Relaxed structures from a DFT study of HfCp(NMe2)3 adsorbed on hydroxylated rutile SnO2(110), with 4.7 terminal OH and 4.7 bridging OH per nm²

They can include metastable forms and reference structures, such as a clean host or a free molecule. Learned potentials proposed many of the starting structures, and made any amorphous part.

A slab (C11H47HfN3O108Sn48), relaxed in r2SCAN+rVV10 with the first 90 atoms held:
218
Lattice="11.7086 0 0 4.0184 10.9974 0 0 0 39" pbc="T T F"
H 0.828 0.143 5.003
H 3.453 1.976 5.006
H 6.062 3.806 5
H 8.692 5.643 5.003
H 11.317 7.475 5.007
H 13.927 9.304 5.001
O 2.922 1.295 5.444
O 5.537 3.125 5.444
O 8.164 4.962 5.444
O 10.786 6.794 5.445
O 13.402 8.622 5.445
O 4.319 10.459 5.444
H 6.565 1.755 5.693
H 9.187 3.588 5.692
H 11.807 5.422 5.694
H 2.718 7.256 5.695
H 5.341 9.089 5.694
H 7.963 10.921 5.693
O 7.095 1.01 6.107
O 9.716 2.843 6.107
O 12.337 4.676 6.109
O 3.249 6.51 6.108
O 5.871 8.343 6.108
O 8.492 10.176 6.108
O 9.669 0.12 7.24
O 12.29 1.953 7.241
O 3.202 3.786 7.242
O 5.824 5.619 7.24
O 8.445 7.452 7.241
O 11.066 9.284 7.242
Sn 2.659 1.777 7.392
Sn 5.279 3.61 7.392
Sn 7.901 5.443 7.391
Sn 10.522 7.275 7.392
Sn 13.143 9.109 7.392
Sn 4.056 10.942 7.392
Sn 8.5 1.793 7.465
Sn 11.122 3.626 7.466
Sn 2.034 5.459 7.466
Sn 4.655 7.292 7.465
Sn 7.277 9.125 7.465
Sn 9.898 10.958 7.466
O 4.719 1.633 7.638
O 7.339 3.466 7.635
O 9.961 5.299 7.638
O 12.582 7.132 7.638
O 3.494 8.965 7.635
O 6.116 10.798 7.637
O 7.262 0.776 8.745
O 9.883 2.609 8.745
O 12.504 4.442 8.746
O 3.417 6.274 8.745
O 6.038 8.107 8.745
O 8.659 9.94 8.746
O 11.658 0.071 9.449
O 2.571 1.904 9.449
O 5.192 3.738 9.449
O 7.813 5.571 9.449
O 10.434 7.403 9.45
O 13.056 9.236 9.45
Sn 1.314 0.911 10.747
O 5.114 1.058 10.712
Sn 3.936 2.744 10.747
O 7.735 2.891 10.712
Sn 6.556 4.577 10.747
O 10.356 4.724 10.713
Sn 9.178 6.41 10.747
O 12.977 6.557 10.713
Sn 11.799 8.243 10.747
O 3.89 8.39 10.713
Sn 14.42 10.076 10.748
O 6.511 10.223 10.714
Sn 7.173 0.904 10.802
Sn 9.794 2.737 10.802
Sn 12.415 4.57 10.802
Sn 3.328 6.403 10.802
Sn 5.949 8.236 10.802
Sn 8.57 10.069 10.803
O 9.226 0.759 10.857
O 11.847 2.592 10.857
O 2.76 4.425 10.857
O 5.381 6.258 10.858
O 8.002 8.091 10.858
O 10.623 9.924 10.857
O 2.657 1.782 12.054
O 5.278 3.615 12.054
O 7.899 5.448 12.054
O 10.52 7.28 12.055
O 13.141 9.114 12.055
O 4.054 10.947 12.054
O 12.357 4.641 12.847
O 3.272 6.48 12.845
O 5.894 8.315 12.843
O 8.531 10.137 12.848
O 7.133 0.97 12.853
O 9.749 2.796 12.856
O 3.175 3.833 14.029
O 5.797 5.67 14.023
Sn 11.694 0.02 14.094
O 9.64 0.162 14.05
Sn 2.615 1.858 14.1
O 12.265 1.998 14.065
Sn 5.233 3.685 14.094
Sn 7.843 5.511 14.112
Sn 13.707 5.509 14.148
Sn 4.621 7.343 14.15
Sn 10.468 7.35 14.097
O 8.412 7.492 14.061
Sn 7.242 9.18 14.138
Sn 13.094 9.181 14.1
O 11.041 9.331 14.052
Sn 5.857 0.021 14.16
O 4.67 1.693 14.174
Sn 8.463 1.841 14.171
O 7.295 3.526 14.172
Sn 11.079 3.677 14.162
O 9.902 5.364 14.194
O 12.527 7.197 14.194
O 3.443 9.03 14.19
O 6.065 10.868 14.196
O 12.451 4.517 15.443
O 3.364 6.353 15.448
O 5.983 8.198 15.441
O 8.61 10.022 15.439
O 7.202 0.869 15.491
O 9.815 2.68 15.475
O 11.601 0.146 16.15
O 5.173 3.796 16.115
O 2.574 1.979 16.16
O 7.736 5.587 16.179
O 10.373 7.483 16.151
O 13.006 9.316 16.158
O 10.306 4.787 17.215
O 12.929 6.626 17.266
O 3.835 8.453 17.28
O 6.481 10.289 17.272
Sn 1.299 0.97 17.393
O 5.085 1.101 17.357
O 7.685 2.914 17.43
Sn 9.131 6.442 17.412
Sn 11.767 8.281 17.425
Sn 14.39 10.121 17.434
Sn 3.946 2.835 17.457
Sn 9.754 2.81 17.536
Sn 6.478 4.601 17.515
Sn 12.356 4.649 17.497
Sn 3.286 6.463 17.507
Sn 5.899 8.314 17.493
Sn 8.536 10.117 17.473
Sn 7.116 0.973 17.587
O 11.831 2.626 17.641
O 2.697 4.476 17.638
O 7.975 8.125 17.641
O 9.192 0.792 17.73
O 5.357 6.335 17.652
O 10.611 9.957 17.662
O 2.681 1.733 18.785
O 5.236 3.642 18.753
O 7.954 5.421 18.81
O 10.543 7.236 18.783
O 13.175 9.056 18.797
O 4.133 10.889 18.76
H 3.188 0.971 19.161
H 8.528 4.684 19.191
H 11.076 6.483 19.184
H 13.71 8.303 19.194
H 4.666 10.143 19.17
O 9.624 3.424 19.452
O 12.053 5.091 19.454
O 3.011 6.936 19.467
O 5.667 8.789 19.462
O 8.315 10.506 19.464
H 5.965 0.37 19.743
O 6.735 0.982 19.727
H 11.388 4.457 19.779
H 2.456 6.259 19.878
H 5.113 8.114 19.879
H 7.784 9.793 19.85
H 9.279 2.768 20.127
H 10.523 0.872 20.314
H 4.579 2.455 20.267
H 13.014 10.982 20.261
H 7.149 3.868 20.679
C 9.659 0.557 20.905
H 4.904 4.512 21.11
H 3.425 0.635 21.316
H 2.424 2.091 21.33
N 4.518 2.447 21.287
H 3.207 4.112 21.357
N 8.979 1.709 21.48
C 4.232 3.852 21.645
C 3.351 1.646 21.701
C 7.342 4.33 21.662
H 8.398 4.637 21.667
H 6.725 5.237 21.683
H 11.133 9.491 21.698
H 14.066 10.875 21.683
Hf 6.897 1.617 21.825
H 10.824 2.648 21.898
H 8.69 10.389 22.284
C 9.898 2.349 22.41
C 10.891 10.206 22.471
N 7.01 3.415 22.738
H 4.348 3.986 22.721
H 3.306 1.612 22.79
C 9.599 10.698 22.771
H 9.455 3.231 22.867
H 10.192 1.661 23.221
C 11.806 10.841 23.341
H 12.873 10.687 23.361
C 5.701 0.649 23.815
C 6.976 4.07 24.017
H 6.304 4.94 23.999
C 7.068 0.733 24.166
H 4.899 1.213 24.265
H 7.968 4.443 24.317
H 6.622 3.391 24.792
H 7.499 1.372 24.92
